Relaxed structures: Pm-3m HoRh(110) on P63mc AlN(10-10)

6 cells of HoRh(110) on 6 of AlN(10-10), with [1-10] along [1-210]; the film is strained by −1.8% and −2.5% in the plane and +2.4% along its normal. The learned potential PET-MAD placed the film on the substrate, for up to three pairs of terminations. DFT then relaxed up to 6 Å on each side of the interface, with the rest of the substrate held and the rest of the film rigid, and the same atoms of each slab alone.

The interface (84 Al, 30 Ho, 84 N and 30 Rh atoms), relaxed in r2SCAN+rVV10:
228
Lattice="9.3047 0 0 0 9.9436 0 0 0 43.2" pbc="T T F"
N 3.1 3.088 6.99
N 6.202 3.088 6.99
N 9.303 3.088 6.99
N 3.1 8.06 6.99
N 6.202 8.06 6.99
N 9.303 8.06 6.99
Al 3.099 4.838 7.186
Al 6.2 4.838 7.186
Al 9.302 4.838 7.186
Al 3.099 9.81 7.186
Al 6.2 9.81 7.186
Al 9.302 9.81 7.186
N 1.548 0.605 7.819
N 4.65 0.605 7.819
N 7.751 0.605 7.819
Al 1.55 2.504 7.756
Al 4.652 2.504 7.756
Al 7.753 2.504 7.756
N 1.548 5.576 7.819
N 4.65 5.576 7.819
N 7.751 5.576 7.819
Al 1.55 7.476 7.756
Al 4.652 7.476 7.756
Al 7.753 7.476 7.756
N 1.55 3.065 9.629
N 4.651 3.065 9.629
N 7.753 3.065 9.629
N 1.55 8.037 9.629
N 4.651 8.037 9.629
N 7.753 8.037 9.629
Al 1.55 4.949 9.665
Al 4.651 4.949 9.665
Al 7.753 4.949 9.665
Al 1.55 9.921 9.665
Al 4.651 9.921 9.665
Al 7.753 9.921 9.665
N 3.1 0.586 10.515
N 6.202 0.586 10.515
N 9.303 0.586 10.515
Al 3.1 2.49 10.511
Al 6.202 2.49 10.511
Al 9.304 2.49 10.511
N 3.1 5.558 10.515
N 6.202 5.558 10.515
N 9.303 5.558 10.515
Al 3.1 7.461 10.511
Al 6.202 7.461 10.511
Al 9.304 7.461 10.511
N 0 3.066 12.31
N 3.102 3.066 12.31
N 6.203 3.066 12.31
Al 0 4.963 12.31
Al 3.102 4.963 12.31
Al 6.203 4.963 12.31
N 0 8.038 12.31
N 3.102 8.038 12.31
N 6.203 8.038 12.31
Al 0 9.935 12.31
Al 3.102 9.935 12.31
Al 6.203 9.935 12.31
N 1.551 0.58 13.205
N 4.652 0.58 13.205
N 7.754 0.58 13.205
Al 1.551 2.478 13.205
Al 4.652 2.478 13.205
Al 7.754 2.478 13.205
N 1.551 5.552 13.205
N 4.652 5.552 13.205
N 7.754 5.552 13.205
Al 1.551 7.449 13.205
Al 4.652 7.449 13.205
Al 7.754 7.449 13.205
N 1.551 3.066 14.996
N 4.652 3.066 14.996
N 7.754 3.066 14.996
Al 1.551 4.963 14.996
Al 4.652 4.963 14.996
Al 7.754 4.963 14.996
N 1.551 8.038 14.996
N 4.652 8.038 14.996
N 7.754 8.038 14.996
Al 1.551 9.935 14.996
Al 4.652 9.935 14.996
Al 7.754 9.935 14.996
N 0 0.58 15.891
N 3.102 0.58 15.891
N 6.203 0.58 15.891
Al 0 2.478 15.891
Al 3.102 2.478 15.891
Al 6.203 2.478 15.891
N 0 5.552 15.891
N 3.102 5.552 15.891
N 6.203 5.552 15.891
Al 0 7.449 15.891
Al 3.102 7.449 15.891
Al 6.203 7.449 15.891
N 0 3.066 17.682
N 3.102 3.066 17.682
N 6.203 3.066 17.682
Al 0 4.963 17.682
Al 3.102 4.963 17.682
Al 6.203 4.963 17.682
N 0 8.038 17.682
N 3.102 8.038 17.682
N 6.203 8.038 17.682
Al 0 9.935 17.682
Al 3.102 9.935 17.682
Al 6.203 9.935 17.682
N 1.551 0.58 18.577
N 4.652 0.58 18.577
N 7.754 0.58 18.577
Al 1.551 2.478 18.577
Al 4.652 2.478 18.577
Al 7.754 2.478 18.577
N 1.551 5.552 18.577
N 4.652 5.552 18.577
N 7.754 5.552 18.577
Al 1.551 7.449 18.577
Al 4.652 7.449 18.577
Al 7.754 7.449 18.577
N 1.551 3.066 20.358
N 4.677 3.075 20.372
N 7.733 3.075 20.374
Al 1.551 4.966 20.385
Al 4.659 4.973 20.381
Al 7.749 4.973 20.381
N 1.55 8.038 20.354
N 4.679 8.037 20.371
N 7.729 8.037 20.373
Al 1.551 9.94 20.381
Al 4.656 9.934 20.365
Al 7.752 9.934 20.364
Al 3.122 2.483 21.213
Al 9.288 2.483 21.218
Al 3.118 7.431 21.206
Al 9.289 7.432 21.212
N 3.117 0.593 21.261
N 6.205 0.588 21.264
N 9.291 0.592 21.263
Al 6.204 2.483 21.307
N 3.109 5.543 21.282
N 9.298 5.543 21.284
N 6.205 5.554 21.303
Al 6.204 7.455 21.337
N 3.123 8.066 22.95
N 0.021 3.077 23.011
N 3.091 3.078 23.001
N 9.282 8.063 22.961
Al 6.206 0.063 23.051
Al 6.203 4.93 23.096
Al 3.113 4.985 23.132
Al 9.298 4.984 23.132
Al 3.163 9.935 23.073
Al 9.245 9.935 23.074
N 6.204 3.039 23.153
N 6.204 8.08 23.19
Al 1.561 2.32 23.671
Al 1.555 7.488 23.727
N 1.552 0.504 23.882
N 1.552 5.649 23.929
N 4.678 0.6 24.015
N 7.732 0.605 24.017
Al 4.561 2.494 24.02
Al 7.845 2.499 24.02
N 4.688 5.543 24.011
N 7.721 5.533 24.017
Al 4.531 7.445 24.007
Al 7.869 7.441 24.02
Ho 6.176 9.427 25.861
Ho 6.167 6.015 25.986
Rh 3.973 4.234 26.093
Rh 8.38 4.297 26.075
Ho 1.533 9.589 26.066
Ho 1.534 6.058 26.188
Rh 3.892 1.194 26.282
Rh 8.467 1.179 26.263
Rh 3.769 7.805 26.433
Rh 8.59 7.799 26.441
Ho 6.194 2.779 26.609
Ho 1.507 2.885 26.625
Ho 3.882 6.115 28.646
Ho 8.474 6.112 28.644
Ho 3.881 9.434 28.647
Ho 8.476 9.431 28.648
Rh 1.523 1.119 28.725
Rh 1.527 7.786 28.727
Rh 6.178 7.77 28.667
Rh 6.18 1.085 28.761
Ho 3.856 2.812 28.796
Ho 8.498 2.809 28.812
Rh 1.523 4.516 28.799
Rh 6.178 4.507 28.752
Rh 3.851 1.152 31.148
Rh 8.504 1.152 31.148
Ho 1.525 2.809 31.148
Ho 6.178 2.809 31.148
Rh 3.851 4.466 31.148
Rh 8.504 4.466 31.148
Ho 1.525 6.123 31.148
Ho 6.178 6.123 31.148
Rh 3.851 7.781 31.148
Rh 8.504 7.781 31.148
Ho 1.525 9.438 31.148
Ho 6.178 9.438 31.148
Ho 3.852 2.809 33.611
Ho 8.504 2.809 33.611
Ho 3.852 6.123 33.611
Ho 8.504 6.123 33.611
Ho 3.852 9.438 33.611
Ho 8.504 9.438 33.611
Rh 1.525 1.152 33.698
Rh 6.177 1.152 33.698
Rh 1.525 4.466 33.698
Rh 6.177 4.466 33.698
Rh 1.525 7.781 33.698
Rh 6.177 7.781 33.698
Rh 3.851 1.152 35.876
Rh 8.503 1.152 35.876
Rh 3.851 4.467 35.876
Rh 8.503 4.467 35.876
Rh 3.851 7.781 35.876
Rh 8.503 7.781 35.876
Ho 1.528 2.811 36.178
Ho 6.18 2.811 36.178
Ho 1.528 6.125 36.178
Ho 6.18 6.125 36.178
Ho 1.528 9.44 36.178
Ho 6.18 9.44 36.178

The strained slab of Pm-3m HoRh(110) alone (30 Ho and 30 Rh atoms), relaxed in r2SCAN+rVV10:
60
Lattice="9.3047 0 0 0 9.9436 0 0 0 24" pbc="T T F"
Ho 1.537 2.765 7.054
Ho 6.189 2.765 7.054
Ho 1.537 6.08 7.054
Ho 6.189 6.08 7.054
Ho 1.537 9.394 7.054
Ho 6.189 9.394 7.054
Rh 3.863 1.108 7.362
Rh 8.515 1.108 7.362
Rh 3.863 4.422 7.362
Rh 8.515 4.422 7.362
Rh 3.863 7.737 7.362
Rh 8.515 7.737 7.362
Rh 1.537 1.107 9.532
Rh 6.189 1.107 9.532
Rh 1.537 4.422 9.532
Rh 6.189 4.422 9.532
Rh 1.537 7.736 9.532
Rh 6.189 7.736 9.532
Ho 3.863 2.764 9.568
Ho 8.515 2.764 9.568
Ho 3.863 6.079 9.568
Ho 8.515 6.079 9.568
Ho 3.863 9.394 9.568
Ho 8.515 9.394 9.568
Rh 3.863 1.107 11.998
Rh 8.515 1.107 11.998
Ho 1.536 2.765 11.998
Ho 6.189 2.765 11.998
Rh 3.863 4.422 11.998
Rh 8.515 4.422 11.998
Ho 1.536 6.079 11.998
Ho 6.189 6.079 11.998
Rh 3.863 7.737 11.998
Rh 8.515 7.737 11.998
Ho 1.536 9.394 11.998
Ho 6.189 9.394 11.998
Rh 1.536 1.107 14.548
Rh 6.188 1.107 14.548
Ho 3.863 2.764 14.461
Ho 8.516 2.764 14.461
Rh 1.536 4.422 14.548
Rh 6.188 4.422 14.548
Ho 3.863 6.079 14.461
Ho 8.516 6.079 14.461
Rh 1.536 7.736 14.548
Rh 6.188 7.736 14.548
Ho 3.863 9.393 14.461
Ho 8.516 9.393 14.461
Rh 3.862 1.108 16.726
Rh 8.514 1.108 16.726
Rh 3.862 4.423 16.726
Rh 8.514 4.423 16.726
Rh 3.862 7.737 16.726
Rh 8.514 7.737 16.726
Ho 1.539 2.766 17.028
Ho 6.191 2.766 17.028
Ho 1.539 6.081 17.028
Ho 6.191 6.081 17.028
Ho 1.539 9.396 17.028
Ho 6.191 9.396 17.028
